Relaxed structures from a DFT study of a free-standing 3 nm thick (111) film of Mo (Im-3m); 33 atomic layers

They can include metastable forms, forms that only their symmetry keeps from distorting, and reference structures, such as a clean host or a free molecule. Many lattices were held, and may come from another functional.

A film (33 Mo atoms), relaxed in PBEsol:
33
Lattice="4.4605 0 0 2.2303 3.8629 0 0 0 44.1" pbc="T T F"
Mo 4.461 2.575 7.957
Mo 2.23 1.288 8.664
Mo 0 0 9.354
Mo 4.461 2.575 10.382
Mo 2.23 1.288 11.247
Mo 0 0 12.173
Mo 4.461 2.575 13.072
Mo 2.23 1.288 13.987
Mo 0 0 14.867
Mo 4.461 2.575 15.758
Mo 2.23 1.288 16.649
Mo 0 0 17.554
Mo 4.461 2.575 18.461
Mo 2.23 1.288 19.353
Mo 0 0 20.257
Mo 4.461 2.575 21.158
Mo 2.23 1.288 22.05
Mo 0 0 22.942
Mo 4.461 2.575 23.843
Mo 2.23 1.288 24.747
Mo 0 0 25.639
Mo 4.461 2.575 26.546
Mo 2.23 1.288 27.451
Mo 0 0 28.342
Mo 4.461 2.575 29.233
Mo 2.23 1.288 30.113
Mo 0 0 31.028
Mo 4.461 2.575 31.927
Mo 2.23 1.288 32.853
Mo 0 0 33.718
Mo 4.461 2.575 34.746
Mo 2.23 1.288 35.436
Mo 0 0 36.143

A film (33 Mo atoms), relaxed in r2SCAN:
33
Lattice="4.4605 0 0 2.2303 3.8629 0 0 0 44.1" pbc="T T F"
Mo 4.461 2.575 7.749
Mo 2.23 1.288 8.471
Mo 0 0 9.18
Mo 4.461 2.575 10.204
Mo 2.23 1.288 11.092
Mo 0 0 12.038
Mo 4.461 2.575 12.948
Mo 2.23 1.288 13.873
Mo 0 0 14.769
Mo 4.461 2.575 15.675
Mo 2.23 1.288 16.577
Mo 0 0 17.492
Mo 4.461 2.575 18.41
Mo 2.23 1.288 19.318
Mo 0 0 20.231
Mo 4.461 2.575 21.145
Mo 2.23 1.288 22.05
Mo 0 0 22.955
Mo 4.461 2.575 23.869
Mo 2.23 1.288 24.782
Mo 0 0 25.69
Mo 4.461 2.575 26.608
Mo 2.23 1.288 27.523
Mo 0 0 28.425
Mo 4.461 2.575 29.331
Mo 2.23 1.288 30.227
Mo 0 0 31.152
Mo 4.461 2.575 32.062
Mo 2.23 1.288 33.008
Mo 0 0 33.896
Mo 4.461 2.575 34.92
Mo 2.23 1.288 35.629
Mo 0 0 36.351
